Relaxed structures from a DFT study of the As vacancy at the Ga core of the 30° Shockley partial in GaAs (F-43m)

They can include metastable forms and reference structures, such as a clean host or a free molecule. Learned potentials proposed many of the starting structures, and made any amorphous part.

The defect in the perfect supercell (As287Ga288, charge +2), relaxed in r2SCAN:
575
Lattice="20.8284 -19.6372 0 20.8284 19.6372 0 0 0 16.0337" pbc="T T T"
As 20.822 -17.192 -0.001
As 23.147 -13.912 -0.002
Ga 18.515 -13.103 -0.001
As 11.576 -10.641 0
As 18.519 -10.646 -0.001
Ga 13.89 -9.823 0.001
Ga 20.832 -9.825 -0.001
As 13.89 -7.367 0
As 20.834 -7.368 -0.001
Ga 9.261 -6.546 0
Ga 16.203 -6.549 0
Ga 23.148 -6.55 -0.001
As 9.257 -4.09 -0.001
As 16.2 -4.093 0
As 23.142 -4.093 -0.001
Ga 4.626 -3.272 0
Ga 11.571 -3.272 0
Ga 18.512 -3.274 0
Ga 25.451 -3.268 -0.001
As 4.627 -0.816 -0.001
As 11.57 -0.816 -0.001
As 18.51 -0.818 0
As 25.445 -0.815 0.002
Ga 6.942 0.003 -0.001
Ga 13.883 0.002 0
Ga 20.822 -0.001 0.001
Ga 27.748 0.016 0.012
As 6.944 2.461 -0.001
As 13.884 2.459 -0.001
As 20.825 2.455 0
As 27.764 2.465 0.002
Ga 16.197 3.276 0
Ga 23.137 3.275 0.001
Ga 30.079 3.277 0
As 16.2 5.734 -0.001
As 23.142 5.729 0
As 30.087 5.729 0
Ga 18.515 6.544 -0.001
Ga 25.455 6.549 0.001
Ga 32.404 6.541 0.001
As 18.519 8.999 -0.001
As 25.459 9.003 0
Ga 20.832 9.815 0.001
Ga 27.774 9.819 0.001
As 20.833 12.271 -0.001
As 27.775 12.274 0
Ga 16.226 13.072 0.038
Ga 23.145 13.089 -0.001
As 23.139 15.546 -0.001
Ga 32.228 -3.151 0.323
Ga 19.672 -16.369 2.005
As 19.676 -13.914 2.003
As 26.616 -13.908 2.003
Ga 15.048 -13.1 2.003
Ga 21.99 -13.095 2.003
As 15.048 -10.644 2.003
As 21.994 -10.638 2.002
As 28.933 -10.633 2.002
Ga 10.419 -9.82 2.005
Ga 17.361 -9.825 2.004
Ga 24.309 -9.821 2.002
As 10.419 -7.365 2.004
As 17.362 -7.368 2.003
As 24.314 -7.363 2
As 31.247 -7.362 2.005
Ga 33.568 -6.582 1.993
Ga 12.732 -6.548 2.005
Ga 19.675 -6.55 2.004
Ga 26.631 -6.55 1.999
As 5.784 -4.089 2.003
As 12.728 -4.092 2.004
As 19.671 -4.093 2.004
As 26.607 -4.093 2.002
As 33.592 -4.115 2.045
Ga 8.099 -3.272 2.004
Ga 15.042 -3.274 2.005
Ga 21.983 -3.274 2.004
Ga 28.907 -3.257 2.031
Ga 35.909 -3.272 1.994
As 1.147 -0.822 2
As 8.098 -0.816 2.003
As 15.04 -0.817 2.004
As 21.98 -0.819 2.005
As 28.916 -0.808 2.008
As 35.871 -0.823 2.006
Ga 3.465 -0.003 2.002
Ga 10.412 0.003 2.003
Ga 17.352 0.001 2.004
Ga 24.289 0.004 2.007
Ga 31.221 0.016 2.032
Ga 38.187 -0.006 2.007
As 38.186 2.449 2.004
As 3.469 2.454 2.002
As 10.413 2.461 2.002
As 17.354 2.457 2.003
As 24.295 2.458 2.005
As 31.242 2.463 2.004
Ga 5.784 3.273 2.003
Ga 12.726 3.28 2.002
Ga 19.667 3.272 2.004
Ga 26.606 3.281 2.008
Ga 33.566 3.259 2.001
As 12.728 5.739 2
As 19.671 5.727 2.004
As 26.613 5.733 2.005
As 33.562 5.715 2.001
Ga 8.102 6.548 2.004
Ga 21.984 6.545 2.005
Ga 28.928 6.548 2.005
Ga 15.039 6.562 1.997
As 15.041 9.024 1.99
As 21.989 9 2.004
As 28.932 9.001 2.004
Ga 10.419 9.819 2.006
Ga 17.366 9.806 2.008
Ga 24.302 9.819 2.005
As 17.383 12.255 2.023
As 24.303 12.275 2.003
Ga 19.686 13.085 2.008
Ga 26.617 13.092 2.004
As 19.649 15.54 1.991
Ga 21.969 16.36 1.997
As 20.829 -17.185 4.009
Ga 23.143 -16.367 4.008
As 16.205 -13.913 4.008
As 23.146 -13.911 4.008
Ga 18.519 -13.095 4.008
Ga 25.459 -13.094 4.008
As 11.577 -10.642 4.007
As 18.521 -10.639 4.008
As 25.462 -10.637 4.008
Ga 13.892 -9.823 4.008
Ga 20.835 -9.822 4.007
Ga 27.775 -9.822 4.008
As 13.891 -7.367 4.008
As 20.837 -7.365 4.006
As 27.776 -7.365 4.009
Ga 30.087 -6.551 4.01
Ga 9.261 -6.547 4.009
Ga 16.204 -6.549 4.009
Ga 23.151 -6.549 4.006
As 9.256 -4.091 4.009
As 16.2 -4.093 4.008
As 23.143 -4.092 4.007
As 30.081 -4.093 4.013
As 37.032 -4.099 4.01
Ga 4.622 -3.274 4.006
Ga 11.57 -3.273 4.009
Ga 18.513 -3.274 4.009
Ga 25.452 -3.269 4.011
Ga 32.384 -3.261 4.037
As 4.624 -0.818 4.006
As 11.568 -0.816 4.007
As 18.509 -0.817 4.009
As 25.45 -0.815 4.009
As 32.401 -0.812 4.014
As 39.343 -0.823 4.01
Ga 0 -0.003 4.009
Ga 6.939 -0.001 4.007
Ga 13.882 0.002 4.008
Ga 20.822 -0.001 4.009
Ga 27.757 0.01 4.016
Ga 34.72 0.001 4.011
As 6.941 2.456 4.007
As 13.882 2.459 4.006
As 20.825 2.454 4.008
As 27.767 2.462 4.009
As 34.718 2.452 4.01
Ga 9.255 3.273 4.008
Ga 16.194 3.278 4.006
Ga 23.137 3.274 4.01
Ga 30.08 3.278 4.013
Ga 37.034 3.27 4.009
As 9.258 5.729 4.007
As 16.196 5.736 4.003
As 23.143 5.729 4.009
As 30.088 5.73 4.008
Ga 11.571 6.546 4.008
Ga 18.514 6.539 4.01
Ga 25.455 6.549 4.01
Ga 32.406 6.54 4.007
As 11.575 9.002 4.008
As 18.52 8.993 4.011
As 25.46 9.004 4.009
Ga 13.89 9.816 4.007
Ga 20.832 9.815 4.009
Ga 27.775 9.819 4.009
As 13.894 12.272 4.009
As 20.838 12.271 4.011
As 27.775 12.274 4.008
Ga 16.211 13.082 4.01
Ga 23.149 13.09 4.01
As 23.134 15.546 4.003
Ga 18.517 16.359 4.008
Ga 19.674 -16.367 6.013
As 19.675 -13.912 6.013
As 26.615 -13.91 6.012
Ga 15.049 -13.094 6.014
Ga 21.989 -13.095 6.013
As 15.049 -10.64 6.013
As 21.991 -10.638 6.013
As 28.931 -10.637 6.012
Ga 10.421 -9.823 6.013
Ga 17.364 -9.822 6.013
Ga 24.304 -9.822 6.013
As 10.419 -7.367 6.013
As 17.364 -7.366 6.013
As 24.304 -7.365 6.012
As 31.245 -7.365 6.012
Ga 33.558 -6.557 6.012
Ga 12.733 -6.548 6.013
Ga 19.678 -6.549 6.013
Ga 26.615 -6.548 6.013
As 5.779 -4.089 6.012
As 12.728 -4.092 6.012
As 19.673 -4.092 6.013
As 26.611 -4.091 6.012
As 33.568 -4.099 6.013
Ga 8.096 -3.273 6.013
Ga 15.042 -3.273 6.013
Ga 21.985 -3.274 6.013
Ga 28.916 -3.265 6.013
Ga 35.881 -3.271 6.013
As 1.156 -0.82 6.013
As 8.095 -0.817 6.012
As 15.038 -0.816 6.012
As 21.981 -0.819 6.013
As 28.923 -0.813 6.013
As 35.874 -0.82 6.013
Ga 3.47 -0.002 6.013
Ga 10.41 0 6.013
Ga 17.351 0.003 6.013
Ga 24.291 0.003 6.013
Ga 31.232 0.01 6.014
Ga 38.19 -0.002 6.013
As 3.471 2.454 6.013
As 10.411 2.456 6.012
As 17.351 2.461 6.012
As 24.297 2.457 6.013
As 31.243 2.46 6.013
As 38.188 2.452 6.013
Ga 5.785 3.271 6.013
Ga 12.725 3.274 6.013
Ga 19.667 3.269 6.013
Ga 26.608 3.279 6.013
Ga 33.56 3.274 6.014
As 12.728 5.729 6.012
As 19.672 5.723 6.012
As 26.615 5.732 6.013
As 33.562 5.726 6.013
Ga 8.101 6.544 6.012
Ga 15.042 6.545 6.012
Ga 21.984 6.544 6.013
Ga 28.93 6.547 6.014
As 15.046 9.001 6.012
As 21.989 9 6.012
As 28.933 9.001 6.013
Ga 10.416 9.814 6.012
Ga 17.361 9.812 6.013
Ga 24.302 9.819 6.013
As 17.364 12.268 6.012
As 24.306 12.275 6.012
Ga 19.678 13.087 6.013
Ga 26.619 13.092 6.013
As 19.672 15.542 6.013
Ga 21.985 16.361 6.013
As 20.829 -17.185 8.017
Ga 23.143 -16.367 8.018
As 16.205 -13.913 8.018
As 23.146 -13.911 8.017
Ga 18.519 -13.095 8.019
Ga 25.459 -13.094 8.017
As 11.577 -10.642 8.019
As 18.521 -10.64 8.018
As 25.462 -10.637 8.017
Ga 13.892 -9.823 8.019
Ga 20.835 -9.822 8.019
Ga 27.775 -9.822 8.017
As 13.891 -7.367 8.017
As 20.836 -7.365 8.019
As 27.775 -7.365 8.015
Ga 30.087 -6.552 8.015
Ga 9.261 -6.547 8.017
Ga 16.204 -6.549 8.018
Ga 23.151 -6.549 8.02
As 9.256 -4.091 8.016
As 16.201 -4.093 8.017
As 23.143 -4.093 8.018
As 30.081 -4.093 8.011
As 37.032 -4.099 8.015
Ga 4.622 -3.274 8.02
Ga 11.57 -3.273 8.017
Ga 18.513 -3.274 8.017
Ga 25.452 -3.269 8.014
Ga 32.383 -3.261 7.989
As 4.623 -0.818 8.019
As 11.568 -0.817 8.017
As 18.51 -0.817 8.016
As 25.45 -0.815 8.017
As 32.401 -0.812 8.012
As 39.342 -0.823 8.017
Ga 0 -0.003 8.018
Ga 6.939 -0.001 8.018
Ga 13.882 0.002 8.018
Ga 20.822 -0.001 8.017
Ga 27.757 0.01 8.01
Ga 34.72 0.001 8.017
As 6.941 2.456 8.017
As 13.882 2.459 8.018
As 20.825 2.454 8.017
As 27.767 2.462 8.017
As 34.718 2.452 8.017
Ga 9.255 3.273 8.017
Ga 16.194 3.278 8.019
Ga 23.137 3.274 8.017
Ga 30.08 3.277 8.015
Ga 37.034 3.27 8.019
As 9.258 5.729 8.017
As 16.196 5.736 8.021
As 23.143 5.729 8.017
As 30.088 5.729 8.019
Ga 11.571 6.546 8.017
Ga 18.514 6.539 8.016
Ga 25.455 6.549 8.017
Ga 32.406 6.54 8.021
As 11.575 9.002 8.016
As 18.52 8.993 8.013
As 25.46 9.003 8.017
Ga 13.89 9.816 8.018
Ga 20.832 9.815 8.017
Ga 27.775 9.819 8.017
As 13.894 12.272 8.015
As 20.838 12.271 8.014
As 27.775 12.274 8.017
Ga 16.211 13.082 8.016
Ga 23.149 13.09 8.016
As 23.134 15.546 8.022
Ga 18.517 16.359 8.018
Ga 19.672 -16.37 10.022
As 19.675 -13.914 10.023
As 26.616 -13.908 10.022
Ga 15.048 -13.101 10.025
Ga 21.99 -13.095 10.023
As 15.048 -10.645 10.023
As 21.994 -10.638 10.023
As 28.933 -10.633 10.022
Ga 10.419 -9.821 10.022
Ga 17.362 -9.825 10.023
Ga 24.309 -9.821 10.024
As 10.419 -7.366 10.021
As 17.362 -7.369 10.022
As 24.314 -7.363 10.025
As 31.247 -7.362 10.019
Ga 33.568 -6.582 10.031
Ga 12.732 -6.548 10.022
Ga 19.675 -6.55 10.022
Ga 26.63 -6.55 10.025
As 5.784 -4.09 10.021
As 12.728 -4.092 10.021
As 19.671 -4.093 10.021
As 26.607 -4.093 10.023
As 33.591 -4.116 9.981
Ga 8.099 -3.272 10.022
Ga 15.042 -3.274 10.021
Ga 21.983 -3.274 10.022
Ga 28.907 -3.257 9.994
Ga 35.908 -3.272 10.031
As 1.147 -0.822 10.025
As 8.098 -0.816 10.021
As 15.04 -0.818 10.021
As 21.98 -0.819 10.021
As 28.916 -0.808 10.018
As 35.871 -0.824 10.02
Ga 3.465 -0.003 10.024
Ga 10.412 0.003 10.022
Ga 17.352 0.001 10.021
Ga 24.289 0.004 10.019
Ga 31.221 0.015 9.995
Ga 38.187 -0.006 10.02
As 38.186 2.448 10.023
As 3.468 2.453 10.023
As 10.413 2.46 10.022
As 17.354 2.457 10.021
As 24.295 2.458 10.021
As 31.242 2.462 10.024
Ga 5.784 3.272 10.022
Ga 12.726 3.28 10.023
Ga 19.667 3.272 10.021
Ga 26.606 3.281 10.019
Ga 33.566 3.259 10.027
As 12.728 5.739 10.024
As 19.671 5.727 10.021
As 26.613 5.733 10.021
As 33.562 5.715 10.026
Ga 8.102 6.548 10.021
Ga 21.984 6.545 10.021
Ga 28.928 6.547 10.022
Ga 15.039 6.561 10.028
As 15.041 9.023 10.033
As 21.989 9 10.02
As 28.932 9.001 10.022
Ga 10.419 9.819 10.019
Ga 17.365 9.806 10.017
Ga 24.302 9.819 10.021
As 17.382 12.255 10.002
As 24.303 12.275 10.021
Ga 19.685 13.085 10.017
Ga 26.617 13.092 10.022
As 19.648 15.54 10.034
Ga 21.969 16.36 10.028
Ga 32.23 -3.153 11.706
As 20.822 -17.192 12.027
Ga 23.139 -16.368 12.028
As 16.202 -13.926 12.029
As 23.146 -13.912 12.027
Ga 18.515 -13.103 12.028
Ga 25.462 -13.09 12.028
As 11.576 -10.641 12.026
As 18.518 -10.646 12.027
As 25.47 -10.633 12.028
Ga 13.89 -9.823 12.027
Ga 20.832 -9.825 12.027
Ga 27.786 -9.814 12.031
As 13.89 -7.368 12.026
As 20.834 -7.368 12.026
As 27.798 -7.357 12.032
Ga 9.261 -6.546 12.026
Ga 16.203 -6.549 12.026
Ga 23.147 -6.55 12.026
As 9.257 -4.091 12.025
As 16.2 -4.093 12.025
As 23.142 -4.093 12.026
As 30.05 -4.105 12.034
Ga 4.626 -3.273 12.026
Ga 11.571 -3.273 12.026
Ga 18.512 -3.274 12.026
Ga 25.451 -3.268 12.026
As 4.626 -0.816 12.026
As 11.57 -0.817 12.025
As 18.51 -0.818 12.025
As 25.445 -0.815 12.024
As 32.401 -0.78 12.035
As 39.323 -0.837 12.029
Ga 6.942 0.003 12.026
Ga 13.883 0.002 12.026
Ga 20.822 -0.001 12.025
Ga 27.747 0.016 12.015
As 34.717 2.426 12.034
As 6.944 2.461 12.025
As 13.884 2.458 12.025
As 20.825 2.455 12.025
As 27.764 2.465 12.024
Ga 9.258 3.281 12.027
Ga 16.197 3.276 12.025
Ga 23.137 3.275 12.025
Ga 30.079 3.277 12.027
Ga 37.029 3.255 12.032
As 9.263 5.741 12.025
As 16.2 5.733 12.025
As 23.142 5.729 12.025
As 30.087 5.729 12.027
Ga 18.515 6.544 12.026
Ga 25.455 6.549 12.025
Ga 32.404 6.541 12.027
Ga 11.575 6.562 12.03
As 11.582 9.026 12.027
As 18.519 8.998 12.025
As 25.459 9.003 12.025
Ga 20.832 9.815 12.024
Ga 27.774 9.819 12.026
Ga 13.886 9.854 12.047
As 20.833 12.27 12.026
As 27.775 12.274 12.025
Ga 16.226 13.072 11.987
Ga 23.145 13.089 12.026
As 23.139 15.545 12.026
Ga 18.48 16.351 12.048
Ga 20.815 19.627 12.031
Ga 30.127 -6.57 12.052
As 36.981 -4.123 12.055
Ga 34.751 -0.032 12.053
As 13.9 12.327 12.055
Ga 19.643 -16.406 14.03
As 19.661 -13.94 14.03
As 26.637 -13.886 14.029
Ga 15.046 -13.1 14.031
Ga 21.978 -13.109 14.03
As 15.047 -10.644 14.03
As 21.987 -10.648 14.03
As 28.987 -10.576 14.029
Ga 10.418 -9.821 14.03
Ga 17.361 -9.825 14.03
Ga 24.303 -9.826 14.03
Ga 31.316 -9.708 14.029
As 10.418 -7.366 14.029
As 17.361 -7.369 14.03
As 24.308 -7.367 14.029
As 31.43 -7.199 14.029
Ga 26.623 -6.552 14.029
Ga 12.732 -6.548 14.03
Ga 19.674 -6.55 14.03
Ga 33.789 -6.097 14.028
As 5.784 -4.09 14.029
As 12.729 -4.092 14.029
As 19.671 -4.093 14.029
As 26.612 -4.093 14.029
Ga 35.525 -3.642 14.029
Ga 8.099 -3.272 14.03
Ga 15.042 -3.274 14.03
Ga 21.982 -3.274 14.03
Ga 28.904 -3.232 14.03
As 35.779 -1.05 14.03
As 1.154 -0.82 14.03
As 8.099 -0.816 14.029
As 15.04 -0.818 14.029
As 21.98 -0.818 14.03
As 28.896 -0.795 14.03
Ga 38.106 -0.107 14.03
Ga 3.471 0.004 14.03
Ga 10.413 0.003 14.029
Ga 17.352 0.001 14.03
Ga 24.289 0.005 14.03
Ga 31.195 0.009 14.031
As 38.15 2.379 14.03
As 3.478 2.462 14.029
As 10.414 2.46 14.029
As 17.354 2.457 14.029
As 24.295 2.458 14.03
As 31.243 2.457 14.03
Ga 5.795 3.288 14.029
Ga 12.727 3.278 14.029
Ga 19.668 3.272 14.03
Ga 26.605 3.28 14.03
Ga 33.564 3.264 14.031
As 12.731 5.736 14.029
As 19.672 5.727 14.029
As 26.613 5.732 14.03
As 33.56 5.718 14.03
Ga 21.985 6.545 14.03
Ga 28.928 6.548 14.03
Ga 8.128 6.587 14.029
Ga 15.044 6.553 14.029
As 15.052 9.012 14.029
As 21.988 9.001 14.029
As 28.931 9.001 14.03
Ga 17.367 9.825 14.029
Ga 24.302 9.819 14.03
As 17.354 12.276 14.029
As 24.304 12.274 14.029
Ga 19.668 13.079 14.029
Ga 26.617 13.092 14.03
As 19.665 15.535 14.03
Ga 21.981 16.361 14.03
Ga 23.139 -16.368 16.031
As 16.202 -13.925 16.032
Ga 25.463 -13.09 16.031
As 25.47 -10.633 16.03
Ga 27.786 -9.814 16.027
As 27.799 -7.357 16.025
Ga 30.128 -6.57 16.007
As 30.049 -4.106 16.025
As 36.982 -4.123 16.003
As 32.401 -0.778 16.026
As 39.323 -0.836 16.031
Ga 34.751 -0.032 16.008
As 34.717 2.426 16.027
Ga 9.258 3.282 16.031
Ga 37.029 3.255 16.029
As 9.263 5.741 16.032
Ga 11.575 6.562 16.028
As 11.582 9.027 16.03
Ga 13.885 9.854 16.011
As 13.899 12.328 16.002
Ga 18.48 16.351 16.012
Ga 20.815 19.628 16.029
